Relaxed surfaces of Ta3WOs (I4mm)

Miller indices refer to the conventional cell with roughly a = 3.2 Å, c = 16.2 Å. A slab's termination, or an adsorbate's site, needn't be the most stable one. Unless it was free, the lattice is the bulk crystal's, which may come from another functional.

A (110) slab (6 Os, 18 Ta and 6 W atoms), relaxed in r2SCAN:
30
Lattice="4.5293 0 0 -2.2646 8.1247 0 0 0 26.2232" pbc="T T F"
Ta 0 3.05 7.484
Ta 2.265 4.928 7.463
W 0 6.449 7.483
Ta 2.265 8.092 7.479
Os 2.265 1.583 7.673
Ta 2.265 3.157 9.713
Ta 0 4.88 9.677
W 2.265 6.475 9.689
Ta 0 8.077 9.711
Os 0 1.582 9.754
Os 2.265 1.579 11.995
Ta 0 3.16 11.986
Ta 2.265 4.894 11.978
W 0 6.48 11.975
Ta 2.265 8.077 11.987
Os 0 1.579 14.228
Ta 2.265 3.16 14.237
Ta 0 4.894 14.245
W 2.265 6.48 14.248
Ta 0 8.077 14.236
Os 2.265 1.582 16.469
Ta 0 3.157 16.51
Ta 2.265 4.88 16.546
W 0 6.475 16.534
Ta 2.265 8.077 16.512
Os 0 1.583 18.55
Ta 2.265 3.05 18.74
W 2.265 6.449 18.74
Ta 0 8.092 18.744
Ta 0 4.928 18.76

A (105) slab (6 Os, 18 Ta and 6 W atoms), relaxed in r2SCAN with the first 10 atoms held:
30
Lattice="3.2027 0 0 -1.6013 11.4069 0 0 0 26.3867" pbc="T T F"
Ta 1.601 4.627 12.049
Os 0 6.906 12.047
Ta 1.601 9.152 12.012
Ta 1.601 0.109 12.093
W 0 2.364 12.067
W 0 0.116 14.348
Ta 1.601 2.379 14.33
Os 0 4.658 14.328
Ta 1.601 6.904 14.293
Ta 0 9.268 14.374
Ta 0 2.193 7.458
Ta 1.601 4.672 7.502
W 0 6.92 7.531
Ta 1.601 9.162 7.525
Os 1.601 0.012 7.689
Ta 0 0.003 9.742
W 0 4.637 9.745
Ta 1.601 2.403 9.794
Ta 1.601 6.878 9.751
Os 0 9.127 9.78
Ta 1.601 0.118 16.611
Os 0 2.442 16.613
Ta 1.602 4.649 16.605
W 1.602 9.223 16.627
Ta 0 6.991 16.661
Os 0 0.139 18.676
Ta 1.602 2.351 18.832
Ta 0 4.754 18.937
W 1.602 6.967 18.86
Ta 0 9.293 18.882

A (001) slab (4 Os, 12 Ta and 4 W atoms), relaxed in r2SCAN with the first 10 atoms held:
20
Lattice="4.5293 0 0 0 4.5293 0 0 0 31.1494" pbc="T T F"
W 2.265 0 12.354
W 0 2.265 12.354
Ta 0 0 13.952
Ta 2.265 2.265 13.952
Os 2.265 0 15.575
Os 0 2.265 15.575
Ta 0 0 17.15
Ta 2.265 2.265 17.15
Ta 2.265 0 18.891
Ta 0 2.265 18.891
Os 0 0 7.738
Ta 2.265 0 8.994
Ta 0 2.265 8.994
Ta 2.265 2.265 10.74
Ta 0 0 10.794
W 2.265 2.265 20.415
W 0 0 20.515
Ta 2.265 0 22.107
Ta 0 2.265 22.107
Os 2.265 2.265 23.389

A (103) slab (6 Os, 18 Ta and 6 W atoms), relaxed in r2SCAN with the first 14 atoms held:
30
Lattice="3.2027 0 0 -1.6013 9.4387 0 0 0 30.8707" pbc="T T F"
Ta 1.601 2.875 11.829
W 0 0.684 12.393
Ta 0 7.94 12.964
Ta 1.601 5.627 13.456
Os 0 3.456 14.033
Ta 1.601 1.245 14.585
W 1.601 8.492 15.15
Ta 0 6.31 15.72
Ta 1.601 3.997 16.213
Os 0 1.826 16.789
Ta 0 9.053 17.342
W 1.601 6.862 17.907
Ta 0 4.68 18.477
Ta 1.601 2.367 18.97
Ta 1.602 1.687 7.574
Ta 1.601 8.8 7.981
Os -0.001 6.758 8.718
Ta 1.602 4.548 9.005
W 0 2.338 9.569
Ta 1.601 0.152 10.208
Ta 1.601 7.242 10.721
Os 0 5.037 11.27
Os 0 0.245 19.558
Ta 0 7.446 20.082
W 1.601 5.195 20.656
Ta 0 3.017 21.282
Ta 1.601 0.669 21.808
Os 1.601 7.966 22.085
Ta 0 5.859 22.831
W 1.601 3.732 23.241
